Relaxed structures from a DFT study of Mo(CO)6 adsorbed on Si-terminated tetragonal MoSi2(112) precovered with 19.4 Mo per nm²

They can include metastable forms and reference structures, such as a clean host or a free molecule. Learned potentials proposed many of the starting structures, and made any amorphous part.

A slab (C6Mo65O6Si80), relaxed in rev-vdW-DF2 with the first 64 atoms held:
157
Lattice="12.8556 0 0 -0.0108 12.8556 0 0 0 30" pbc="T T F"
Si 0.033 0.033 6
Si 6.461 0.033 6
Si 3.244 3.247 6
Si 9.672 3.247 6
Si 0.028 6.461 6
Si 6.456 6.461 6
Si 3.239 9.675 6
Si 9.667 9.675 6
Si 4.03 0.817 6.673
Si 10.458 0.817 6.673
Si 0.814 4.031 6.673
Si 7.242 4.031 6.673
Si 4.025 7.245 6.673
Si 10.453 7.245 6.673
Si 0.808 10.459 6.673
Si 7.236 10.459 6.673
Mo 1.63 1.631 7.321
Mo 8.058 1.631 7.321
Mo 4.841 4.845 7.321
Mo 11.269 4.845 7.321
Mo 1.624 8.059 7.321
Mo 8.052 8.059 7.321
Mo 4.836 11.273 7.321
Mo 11.263 11.273 7.321
Si 5.657 2.445 7.968
Si 12.085 2.445 7.968
Si 2.44 5.659 7.968
Si 8.868 5.659 7.968
Si 5.652 8.873 7.968
Si 12.079 8.873 7.968
Si 2.435 12.087 7.968
Si 8.863 12.087 7.968
Si 0.015 0.015 8.641
Si 6.443 0.015 8.641
Si 3.226 3.229 8.641
Si 9.654 3.229 8.641
Si 0.01 6.443 8.641
Si 6.438 6.443 8.641
Si 3.221 9.657 8.641
Si 9.649 9.657 8.641
Mo 4.042 0.829 9.289
Mo 10.47 0.829 9.289
Mo 0.826 4.043 9.289
Mo 7.253 4.043 9.289
Mo 4.037 7.257 9.289
Mo 10.465 7.257 9.289
Mo 0.82 10.471 9.289
Mo 7.248 10.471 9.289
Si 1.642 1.643 9.937
Si 8.069 1.643 9.937
Si 4.853 4.857 9.937
Si 11.281 4.857 9.937
Si 1.636 8.071 9.937
Si 8.064 8.071 9.937
Si 4.847 11.285 9.937
Si 11.275 11.285 9.937
Si 5.639 2.427 10.609
Si 12.066 2.427 10.609
Si 2.422 5.641 10.609
Si 8.85 5.641 10.609
Si 5.633 8.855 10.609
Si 12.061 8.855 10.609
Si 2.417 12.069 10.609
Si 8.845 12.069 10.609
Mo 0.023 0.022 11.259
Mo 6.456 0.024 11.259
Mo 3.236 3.24 11.276
Mo 9.664 3.245 11.267
Mo 0.015 6.449 11.278
Mo 6.449 6.451 11.27
Mo 3.226 9.664 11.265
Mo 9.655 9.667 11.256
Si 4.062 0.829 11.936
Si 10.464 0.846 11.927
Si 7.258 4.059 11.942
Si 10.483 7.258 11.936
Si 0.819 10.481 11.93
Si 7.257 10.475 11.927
Si 0.846 4.047 11.954
Si 4.036 7.27 11.957
Si 1.628 1.611 12.534
Si 8.042 8.04 12.524
Si 4.84 11.256 12.538
Si 11.238 11.27 12.533
Si 8.032 1.645 12.56
Si 11.274 4.817 12.565
Si 4.822 4.85 12.571
Si 1.605 8.054 12.557
Mo 5.635 2.43 13.216
Mo 12.077 2.409 13.211
Mo 8.87 5.64 13.242
Mo 5.646 8.857 13.207
Mo 12.046 8.873 13.219
Mo 2.431 12.053 13.22
Mo 8.834 12.095 13.214
Mo 2.421 5.663 13.259
Si 6.469 0.017 13.925
Si 12.813 0.026 13.892
Si 3.271 3.195 13.905
Si 9.634 3.258 13.927
Si 0.047 6.386 13.927
Si 9.672 9.637 13.89
Si 3.181 9.674 13.916
Si 6.384 6.48 13.953
Si 10.492 7.226 14.643
Si 4.086 0.744 14.662
Si 10.35 0.876 14.662
Si 0.853 3.974 14.739
Si 7.145 4.138 14.698
Si 3.95 7.275 14.712
Si 7.314 10.373 14.654
Si 0.704 10.549 14.673
Mo 1.665 1.416 15.066
Mo 7.898 1.744 15.148
Mo 4.717 4.881 15.15
Mo 8.113 7.943 15.071
Mo 1.416 8.139 15.109
Mo 4.912 11.104 15.094
Mo 11.073 11.333 15.085
Mo 11.329 4.673 15.158
Mo 12.22 2.123 16.092
Mo 5.403 2.53 16.14
Mo 9.091 5.418 16.094
Mo 5.82 8.674 16.107
Mo 11.854 9.061 16.146
Mo 2.635 11.848 16.095
Mo 8.525 12.265 16.075
Mo 2.13 5.976 16.31
Mo 2.689 3.341 16.506
Mo 5.781 0.143 16.647
Mo 9.889 2.646 16.642
Mo 12.155 6.642 16.596
Mo 3.409 9.086 16.582
Mo 9.066 9.958 16.633
Mo 0.209 12.322 16.633
Mo 6.771 6.091 16.689
Mo 10.754 0.019 17.211
Mo 7.59 3.621 17.249
Mo 9.634 7.647 17.222
Mo 1.137 9.865 17.269
Mo 6.573 10.723 17.322
Mo 3.234 1.008 17.407
C 4.478 4.281 17.416
Mo 4.428 6.509 17.381
Mo 0.41 3.967 17.558
O 5.563 3.588 17.964
C 1.016 6 18.003
C 1.805 2.75 18.439
O 12.636 5.962 18.517
O 2.049 1.573 18.958
Mo 2.794 4.869 19.007
C 3.732 6.494 19.696
C 3.889 3.691 20.21
O 4.189 7.426 20.252
C 1.604 5.141 20.61
O 4.478 3.003 20.925
O 0.963 5.318 21.552

A slab (C6Mo65O6Si80), relaxed in rev-vdW-DF2 with the first 64 atoms held:
157
Lattice="12.8556 0 0 -0.0108 12.8556 0 0 0 30" pbc="T T F"
Si 0.033 0.033 6
Si 6.461 0.033 6
Si 3.244 3.247 6
Si 9.672 3.247 6
Si 0.028 6.461 6
Si 6.456 6.461 6
Si 3.239 9.675 6
Si 9.667 9.675 6
Si 4.03 0.817 6.673
Si 10.458 0.817 6.673
Si 0.814 4.031 6.673
Si 7.242 4.031 6.673
Si 4.025 7.245 6.673
Si 10.453 7.245 6.673
Si 0.808 10.459 6.673
Si 7.236 10.459 6.673
Mo 1.63 1.631 7.321
Mo 8.058 1.631 7.321
Mo 4.841 4.845 7.321
Mo 11.269 4.845 7.321
Mo 1.624 8.059 7.321
Mo 8.052 8.059 7.321
Mo 4.836 11.273 7.321
Mo 11.263 11.273 7.321
Si 5.657 2.445 7.968
Si 12.085 2.445 7.968
Si 2.44 5.659 7.968
Si 8.868 5.659 7.968
Si 5.652 8.873 7.968
Si 12.079 8.873 7.968
Si 2.435 12.087 7.968
Si 8.863 12.087 7.968
Si 0.015 0.015 8.641
Si 6.443 0.015 8.641
Si 3.226 3.229 8.641
Si 9.654 3.229 8.641
Si 0.01 6.443 8.641
Si 6.438 6.443 8.641
Si 3.221 9.657 8.641
Si 9.649 9.657 8.641
Mo 4.042 0.829 9.289
Mo 10.47 0.829 9.289
Mo 0.826 4.043 9.289
Mo 7.253 4.043 9.289
Mo 4.037 7.257 9.289
Mo 10.465 7.257 9.289
Mo 0.82 10.471 9.289
Mo 7.248 10.471 9.289
Si 1.642 1.643 9.937
Si 8.069 1.643 9.937
Si 4.853 4.857 9.937
Si 11.281 4.857 9.937
Si 1.636 8.071 9.937
Si 8.064 8.071 9.937
Si 4.847 11.285 9.937
Si 11.275 11.285 9.937
Si 5.639 2.427 10.609
Si 12.066 2.427 10.609
Si 2.422 5.641 10.609
Si 8.85 5.641 10.609
Si 5.633 8.855 10.609
Si 12.061 8.855 10.609
Si 2.417 12.069 10.609
Si 8.845 12.069 10.609
Mo 0.024 0.03 11.263
Mo 6.45 0.023 11.273
Mo 3.239 3.244 11.275
Mo 9.653 3.229 11.277
Mo 0.023 6.454 11.261
Mo 6.453 6.451 11.263
Mo 3.231 9.672 11.251
Mo 9.658 9.661 11.272
Si 4.049 0.845 11.943
Si 10.46 0.832 11.924
Si 7.257 4.045 11.942
Si 0.845 4.051 11.938
Si 4.033 7.271 11.916
Si 10.484 7.253 11.94
Si 0.832 10.495 11.938
Si 7.256 10.47 11.909
Si 11.263 4.812 12.529
Si 4.831 4.852 12.546
Si 1.609 8.075 12.53
Si 4.82 11.265 12.532
Si 11.249 11.286 12.537
Si 1.634 1.626 12.579
Si 8.031 1.618 12.615
Si 8.062 8.019 12.558
Mo 5.636 2.441 13.238
Mo 12.063 2.425 13.203
Mo 8.866 5.611 13.242
Mo 2.424 5.664 13.237
Mo 5.633 8.847 13.21
Mo 12.057 8.868 13.217
Mo 8.84 12.043 13.237
Mo 2.412 12.089 13.248
Si 0.016 0.034 13.919
Si 6.412 0.042 13.887
Si 3.254 3.215 13.947
Si 0.047 6.41 13.901
Si 6.428 6.488 13.895
Si 9.704 9.6 13.887
Si 3.201 9.712 13.89
Si 9.576 3.227 13.989
Si 7.235 10.307 14.48
Si 10.267 0.854 14.556
Si 4.074 0.747 14.704
Si 0.865 3.999 14.689
Si 7.176 4.084 14.705
Si 10.509 7.201 14.665
Si 4.044 7.36 14.651
Si 0.842 10.611 14.764
Mo 11.303 4.702 15.062
Mo 4.707 4.973 15.095
Mo 8.112 7.929 15.134
Mo 1.488 8.123 15.068
Mo 4.847 11.198 15.071
Mo 11.212 11.321 15.071
Mo 1.655 1.51 15.177
Mo 7.885 1.663 15.257
Mo 12.156 2.001 15.936
Mo 11.917 9.039 16.008
Mo 5.232 2.65 16.105
Mo 2.288 5.946 16.117
Mo 9.106 5.579 16.215
Mo 5.867 8.818 16.2
Mo 9.079 10.381 16.343
Mo 2.591 11.955 16.318
Mo 7.238 12.063 16.257
Mo 6.674 5.925 16.548
Mo 12.33 6.532 16.546
Mo 3.365 9.173 16.569
Mo 2.627 3.535 16.664
Mo 9.771 3.043 16.79
Mo 12.82 12.285 16.872
Mo 9.927 0.166 16.972
Mo 5.145 0.421 17.08
Mo 0.224 4.209 17.187
Mo 4.479 6.824 17.221
Mo 9.878 7.876 17.163
Mo 7.508 3.392 17.271
Mo 1.107 9.873 17.338
Mo 2.844 1.242 17.646
Mo 4.989 10.841 17.631
C 11.493 1.257 17.818
O 11.629 2.667 17.948
C 9.974 11.356 18.158
O 9.726 10.112 18.359
C 0.02 11.11 18.825
O 0.575 10.095 19.325
Mo 11.624 12.658 19.386
O 1.638 1.039 19.549
C 0.527 0.614 19.706
C 10.556 1.175 20.513
C 11.342 11.384 20.979
O 10.021 1.938 21.186
O 11.201 10.645 21.849

A slab (Mo64Si80), relaxed in rev-vdW-DF2 with the first 64 atoms held:
144
Lattice="12.8556 0 0 -0.0108 12.8556 0 0 0 30" pbc="T T F"
Si 0.033 0.033 6
Si 6.461 0.033 6
Si 3.244 3.247 6
Si 9.672 3.247 6
Si 0.028 6.461 6
Si 6.456 6.461 6
Si 3.239 9.675 6
Si 9.667 9.675 6
Si 4.03 0.817 6.673
Si 10.458 0.817 6.673
Si 0.814 4.031 6.673
Si 7.242 4.031 6.673
Si 4.025 7.245 6.673
Si 10.453 7.245 6.673
Si 0.808 10.459 6.673
Si 7.236 10.459 6.673
Mo 1.63 1.631 7.321
Mo 8.058 1.631 7.321
Mo 4.841 4.845 7.321
Mo 11.269 4.845 7.321
Mo 1.624 8.059 7.321
Mo 8.052 8.059 7.321
Mo 4.836 11.273 7.321
Mo 11.263 11.273 7.321
Si 5.657 2.445 7.968
Si 12.085 2.445 7.968
Si 2.44 5.659 7.968
Si 8.868 5.659 7.968
Si 5.652 8.873 7.968
Si 12.079 8.873 7.968
Si 2.435 12.087 7.968
Si 8.863 12.087 7.968
Si 0.015 0.015 8.641
Si 6.443 0.015 8.641
Si 3.226 3.229 8.641
Si 9.654 3.229 8.641
Si 0.01 6.443 8.641
Si 6.438 6.443 8.641
Si 3.221 9.657 8.641
Si 9.649 9.657 8.641
Mo 4.042 0.829 9.289
Mo 10.47 0.829 9.289
Mo 0.826 4.043 9.289
Mo 7.253 4.043 9.289
Mo 4.037 7.257 9.289
Mo 10.465 7.257 9.289
Mo 0.82 10.471 9.289
Mo 7.248 10.471 9.289
Si 1.642 1.643 9.937
Si 8.069 1.643 9.937
Si 4.853 4.857 9.937
Si 11.281 4.857 9.937
Si 1.636 8.071 9.937
Si 8.064 8.071 9.937
Si 4.847 11.285 9.937
Si 11.275 11.285 9.937
Si 5.639 2.427 10.609
Si 12.066 2.427 10.609
Si 2.422 5.641 10.609
Si 8.85 5.641 10.609
Si 5.633 8.855 10.609
Si 12.061 8.855 10.609
Si 2.417 12.069 10.609
Si 8.845 12.069 10.609
Mo 0.024 0.024 11.265
Mo 6.453 0.024 11.266
Mo 3.236 3.238 11.266
Mo 9.663 3.239 11.265
Mo 0.019 6.452 11.266
Mo 6.447 6.453 11.265
Mo 3.23 9.667 11.265
Mo 9.659 9.665 11.265
Si 4.055 0.829 11.937
Si 10.47 0.841 11.937
Si 0.838 4.043 11.938
Si 7.253 4.055 11.937
Si 4.037 7.269 11.937
Si 10.477 7.257 11.937
Si 0.82 10.483 11.937
Si 7.26 10.47 11.936
Si 1.63 1.61 12.549
Si 8.037 1.631 12.549
Si 4.82 4.846 12.549
Si 11.269 4.824 12.549
Si 8.052 8.037 12.549
Si 1.603 8.059 12.548
Si 4.836 11.252 12.548
Si 11.242 11.273 12.548
Mo 5.632 2.433 13.225
Mo 12.074 2.418 13.225
Mo 2.415 5.648 13.226
Mo 8.857 5.633 13.226
Mo 5.641 8.847 13.225
Mo 12.054 8.862 13.226
Mo 2.424 12.061 13.226
Mo 8.837 12.075 13.226
Si 12.841 0.045 13.92
Si 3.257 3.199 13.921
Si 9.624 3.258 13.919
Si 0.04 6.413 13.921
Si 6.407 6.472 13.92
Si 9.679 9.627 13.921
Si 3.191 9.686 13.919
Si 6.462 12.84 13.92
Si 4.105 0.727 14.684
Si 10.368 0.892 14.684
Si 0.889 3.94 14.686
Si 7.151 4.106 14.685
Si 10.526 7.154 14.685
Si 3.933 7.32 14.684
Si 7.31 10.367 14.684
Si 0.718 10.533 14.683
Mo 1.703 1.464 15.112
Mo 7.891 1.703 15.111
Mo 11.341 4.677 15.11
Mo 4.675 4.918 15.11
Mo 8.125 7.892 15.111
Mo 1.458 8.133 15.11
Mo 4.908 11.106 15.11
Mo 11.097 11.345 15.11
Mo 12.256 2.179 16.109
Mo 5.391 2.614 16.108
Mo 9.04 5.394 16.108
Mo 2.174 5.83 16.107
Mo 5.82 8.605 16.108
Mo 11.814 9.043 16.108
Mo 2.606 11.822 16.108
Mo 8.597 12.256 16.107
Mo 5.849 0.242 16.649
Mo 9.884 2.637 16.649
Mo 2.634 3.458 16.649
Mo 6.668 5.849 16.649
Mo 12.272 6.67 16.648
Mo 3.448 9.067 16.648
Mo 9.057 9.886 16.649
Mo 0.235 12.276 16.648
Mo 10.775 0.118 17.261
Mo 3.335 1.13 17.265
Mo 7.556 3.333 17.263
Mo 0.12 4.346 17.263
Mo 4.344 6.546 17.26
Mo 9.759 7.559 17.264
Mo 1.125 9.761 17.263
Mo 6.54 10.772 17.262
